Relaxed structures: Ag4Sn

In Ag4Sn, a fraction x of the Ag atoms was replaced by Au. Every composition used one cell of 10 atoms with 8 of these sites, and the atoms and the lattice relaxed.

Ag4Sn (I4/m), relaxed in PBEsol (our DFT code):
{"group": "I4/m", "cell": {"a": 6.526, "c": 4.18}, "sites": [["Ag", "8h", 0.101, 0.6955, 0.5], ["Sn", "2a", 0, 0, 0]]}

Ag4Sn (I4/m), relaxed in SOGGA (VASP):
{"group": "I4/m", "cell": {"a": 6.495, "c": 4.151}, "sites": [["Ag", "8h", 0.1011, 0.6957, 0.5], ["Sn", "2a", 0, 0, 0]]}

Ag4Sn (I4/m), relaxed in HISS (our DFT code):
{"group": "I4/m", "cell": {"a": 6.596, "c": 4.297}, "sites": [["Ag", "8h", 0.1045, 0.6967, 0.5], ["Sn", "2a", 0, 0, 0]]}

Ag4Sn (I4/m), relaxed in HSE06 (our DFT code):
{"group": "I4/m", "cell": {"a": 6.599, "c": 4.311}, "sites": [["Ag", "8h", 0.1033, 0.6964, 0.5], ["Sn", "2a", 0, 0, 0]]}

Ag3AuSn (Cm), relaxed in PBEsol (our DFT code):
{"group": "Cm", "cell": {"a": 9.088, "b": 4.222, "c": 6.411, "beta": 133.43}, "sites": [["Ag", "2a", 0.0966, 0.5, 0.789], ["Ag", "2a", 0.1977, 0, 0.5976], ["Ag", "2a", 0.3061, 0.5, 0.4082], ["Au", "2a", 0.3966, 0, 0.1981], ["Sn", "2a", 0.003, 0, 0.0071]]}

Ag2Au2Sn (Cm), relaxed in PBEsol (our DFT code):
{"group": "Cm", "cell": {"a": 9.211, "b": 4.218, "c": 6.513, "beta": 134.9}, "sites": [["Ag", "2a", 0.3055, 0.5, 0.4024], ["Ag", "2a", 0.4016, 0, 0.21], ["Au", "2a", 0.1035, 0.5, 0.804], ["Au", "2a", 0.196, 0, 0.5902], ["Sn", "2a", 0.4934, 0.5, 0.9933]]}

Ag2Au2Sn (Cm), relaxed in SOGGA (VASP):
{"group": "Cm", "cell": {"a": 9.172, "b": 4.177, "c": 6.484, "beta": 134.86}, "sites": [["Ag", "2a", 0.3049, 0.5, 0.4023], ["Ag", "2a", 0.4013, 0, 0.2092], ["Au", "2a", 0.1035, 0.5, 0.8036], ["Au", "2a", 0.196, 0, 0.5908], ["Sn", "2a", 0.4943, 0.5, 0.994]]}

Ag2Au2Sn (Cm), relaxed in r2SCAN (our DFT code):
{"group": "Cm", "cell": {"a": 9.282, "b": 4.306, "c": 6.552, "beta": 134.89}, "sites": [["Ag", "2a", 0.0951, 0.5, 0.7868], ["Ag", "2a", 0.311, 0.5, 0.4092], ["Au", "2a", 0.2031, 0, 0.5985], ["Au", "2a", 0.3894, 0, 0.1915], ["Sn", "2a", 0.0014, 0, 0.014]]}

Ag2Au2Sn (Cm), relaxed in HISS (our DFT code):
{"group": "Cm", "cell": {"a": 9.183, "b": 4.343, "c": 6.457, "beta": 133.83}, "sites": [["Ag", "2a", 0.0959, 0.5, 0.7864], ["Ag", "2a", 0.3106, 0.5, 0.4111], ["Au", "2a", 0.2032, 0, 0.598], ["Au", "2a", 0.3878, 0, 0.1864], ["Sn", "2a", 0.0025, 0, 0.0181]]}

Ag2Au2Sn (Cm), relaxed in HSE06 (our DFT code):
{"group": "Cm", "cell": {"a": 9.201, "b": 4.351, "c": 6.47, "beta": 133.83}, "sites": [["Ag", "2a", 0.0954, 0.5, 0.7861], ["Ag", "2a", 0.3103, 0.5, 0.4102], ["Au", "2a", 0.203, 0, 0.5987], ["Au", "2a", 0.3889, 0, 0.1882], ["Sn", "2a", 0.0024, 0, 0.0169]]}

AgAu3Sn (Cm), relaxed in PBEsol (our DFT code):
{"group": "Cm", "cell": {"a": 9.189, "b": 4.222, "c": 6.483, "beta": 134.28}, "sites": [["Ag", "2a", 0.3064, 0.5, 0.4041], ["Au", "2a", 0.0989, 0.5, 0.7973], ["Au", "2a", 0.1983, 0, 0.5932], ["Au", "2a", 0.3996, 0, 0.2053], ["Sn", "2a", 0.4968, 0.5, 0.0001]]}

Au4Sn (I4/m), relaxed in PBEsol (our DFT code):
{"group": "I4/m", "cell": {"a": 6.599, "c": 4.154}, "sites": [["Au", "8h", 0.102, 0.6959, 0.5], ["Sn", "2a", 0, 0, 0]]}

Au4Sn (I4/m), relaxed in SOGGA (VASP):
{"group": "I4/m", "cell": {"a": 6.544, "c": 4.148}, "sites": [["Au", "8h", 0.1016, 0.6963, 0.5], ["Sn", "2a", 0, 0, 0]]}

Au4Sn (I4/m), relaxed in HISS (our DFT code):
{"group": "I4/m", "cell": {"a": 6.591, "c": 4.24}, "sites": [["Au", "8h", 0.1025, 0.6962, 0.5], ["Sn", "2a", 0, 0, 0]]}
